Relaxed structures from a DFT study of Y on Ru's site at the coherent twin boundary on (111) in Ru (Fm-3m)

They can include metastable forms and reference structures, such as a clean host or a free molecule. Learned potentials proposed many of the starting structures, and made any amorphous part.

A guest at one site (Ru191Y), relaxed in r2SCAN:
192
Lattice="8.0305 -4.6364 0 0 9.2729 0 0 0 34.8831" pbc="T T T"
Ru 4.015 -2.318 0.041
Ru 6.63 -2.211 0.041
Y 0 0 0.041
Ru 2.801 0 0.041
Ru 5.354 0 0.041
Ru 6.63 2.211 0.041
Ru 4.015 2.318 0.041
Ru 1.401 2.426 0.041
Ru 0 4.636 0.041
Ru 2.677 4.636 0.041
Ru 5.229 4.636 0.041
Ru 1.401 6.847 0.041
Ru 5.4 -3.118 2.203
Ru 2.631 1.519 2.203
Ru 0 6.235 2.203
Ru 4.007 -0.788 2.251
Ru 6.709 -0.773 2.251
Ru 5.345 1.56 2.251
Ru 4.024 3.849 2.251
Ru 1.321 3.864 2.251
Ru 2.685 6.197 2.251
Ru 1.405 -0.811 2.359
Ru 0 1.623 2.359
Ru 6.625 3.825 2.359
Ru 6.696 -3.866 4.429
Ru 2.696 -1.556 4.421
Ru 5.358 -1.539 4.425
Ru 1.334 0.77 4.429
Ru 4.019 0.766 4.425
Ru 6.685 0.773 4.425
Ru 0 3.113 4.421
Ru 2.673 3.097 4.425
Ru 5.335 3.08 4.421
Ru 1.346 5.41 4.425
Ru 4.012 5.402 4.425
Ru 0 7.732 4.429
Ru 4.023 -2.322 6.645
Ru 0 0 6.648
Ru 5.354 0 6.624
Ru 4.008 2.314 6.645
Ru 0 4.645 6.645
Ru 2.677 4.636 6.624
Ru 6.689 -2.316 6.658
Ru 2.68 0.002 6.658
Ru 1.342 2.32 6.658
Ru 6.692 2.314 6.658
Ru 5.35 4.639 6.658
Ru 1.338 6.951 6.658
Ru 5.354 -3.091 8.784
Ru 1.339 -0.773 8.783
Ru 4.017 -0.773 8.779
Ru 6.692 -0.771 8.779
Ru 0 1.546 8.783
Ru 2.676 1.545 8.784
Ru 5.352 1.544 8.779
Ru 1.339 3.865 8.779
Ru 4.014 3.863 8.779
Ru 6.692 3.864 8.783
Ru 0 6.182 8.784
Ru 2.678 6.181 8.779
Ru 4.012 -2.316 10.914
Ru 6.694 -2.317 10.915
Ru 0 0 10.917
Ru 2.677 -0.002 10.915
Ru 5.354 0 10.909
Ru 1.337 2.32 10.915
Ru 4.019 2.32 10.914
Ru 6.69 2.319 10.915
Ru 0 4.632 10.914
Ru 2.677 4.636 10.909
Ru 5.353 4.634 10.915
Ru 1.341 6.955 10.915
Ru 6.691 -3.863 13.135
Ru 2.676 -1.545 13.135
Ru 5.353 -1.546 13.135
Ru 1.339 0.773 13.135
Ru 4.015 0.774 13.135
Ru 6.693 0.772 13.135
Ru 0 3.09 13.135
Ru 2.678 3.09 13.135
Ru 5.354 3.091 13.135
Ru 1.338 5.409 13.135
Ru 4.015 5.41 13.135
Ru 0 7.727 13.135
Ru 5.353 -3.091 15.295
Ru 1.338 -0.773 15.297
Ru 4.016 -0.772 15.296
Ru 6.692 -0.773 15.296
Ru 0 1.545 15.297
Ru 2.677 1.546 15.295
Ru 5.354 1.545 15.296
Ru 1.339 3.864 15.296
Ru 4.015 3.864 15.296
Ru 6.692 3.864 15.297
Ru 0 6.182 15.295
Ru 2.677 6.182 15.296
Ru 4.015 -2.318 17.482
Ru 6.692 -2.318 17.482
Ru 0 0 17.482
Ru 2.677 0 17.482
Ru 5.354 0 17.482
Ru 1.338 2.318 17.482
Ru 4.015 2.318 17.482
Ru 6.692 2.318 17.482
Ru 0 4.636 17.482
Ru 2.677 4.636 17.482
Ru 5.354 4.636 17.482
Ru 1.338 6.955 17.482
Ru 6.692 -3.864 19.668
Ru 2.677 -1.546 19.669
Ru 5.354 -1.545 19.668
Ru 1.338 0.773 19.668
Ru 4.016 0.772 19.668
Ru 6.692 0.773 19.668
Ru 0 3.091 19.669
Ru 2.677 3.091 19.668
Ru 5.353 3.091 19.669
Ru 1.339 5.409 19.668
Ru 4.015 5.409 19.668
Ru 0 7.728 19.668
Ru 5.354 -3.091 21.83
Ru 1.339 -0.773 21.83
Ru 4.015 -0.774 21.83
Ru 6.693 -0.772 21.83
Ru 0 1.546 21.83
Ru 2.676 1.545 21.83
Ru 5.353 1.546 21.83
Ru 1.338 3.864 21.83
Ru 4.015 3.863 21.83
Ru 6.691 3.863 21.83
Ru 0 6.183 21.83
Ru 2.678 6.182 21.83
Ru 6.69 -2.319 24.049
Ru 0 0 24.048
Ru 2.677 0.002 24.049
Ru 1.341 2.318 24.049
Ru 6.694 2.317 24.049
Ru 5.353 4.639 24.049
Ru 1.337 6.953 24.049
Ru 4.019 -2.32 24.051
Ru 5.354 0 24.056
Ru 4.012 2.316 24.051
Ru 0 4.641 24.051
Ru 2.677 4.636 24.056
Ru 6.692 -3.864 26.182
Ru 2.676 -1.545 26.181
Ru 5.352 -1.544 26.185
Ru 1.339 0.773 26.182
Ru 4.017 0.773 26.185
Ru 6.692 0.771 26.185
Ru 0 3.09 26.181
Ru 2.678 3.092 26.185
Ru 5.354 3.091 26.181
Ru 1.339 5.407 26.185
Ru 4.014 5.41 26.185
Ru 0 7.727 26.182
Ru 4.008 -2.314 28.32
Ru 6.692 -2.314 28.307
Ru 0 0 28.316
Ru 2.68 -0.002 28.307
Ru 5.354 0 28.341
Ru 1.338 2.322 28.307
Ru 4.023 2.322 28.32
Ru 6.689 2.316 28.307
Ru 0 4.628 28.32
Ru 2.677 4.636 28.341
Ru 5.35 4.634 28.307
Ru 1.342 6.953 28.307
Ru 5.335 -3.08 30.544
Ru 1.334 -0.77 30.535
Ru 4.019 -0.766 30.54
Ru 6.685 -0.773 30.54
Ru 0 1.541 30.535
Ru 5.358 1.539 30.54
Ru 2.696 1.556 30.544
Ru 1.346 3.863 30.54
Ru 4.012 3.871 30.54
Ru 6.696 3.866 30.535
Ru 0 6.16 30.544
Ru 2.673 6.176 30.54
Ru 6.625 -3.825 32.606
Ru 1.405 0.811 32.606
Ru 0 7.65 32.606
Ru 5.345 -1.56 32.714
Ru 4.007 0.788 32.714
Ru 6.709 0.773 32.714
Ru 2.685 3.076 32.714
Ru 1.321 5.409 32.714
Ru 4.024 5.424 32.714
Ru 2.631 -1.519 32.762
Ru 0 3.037 32.762
Ru 5.4 3.118 32.762
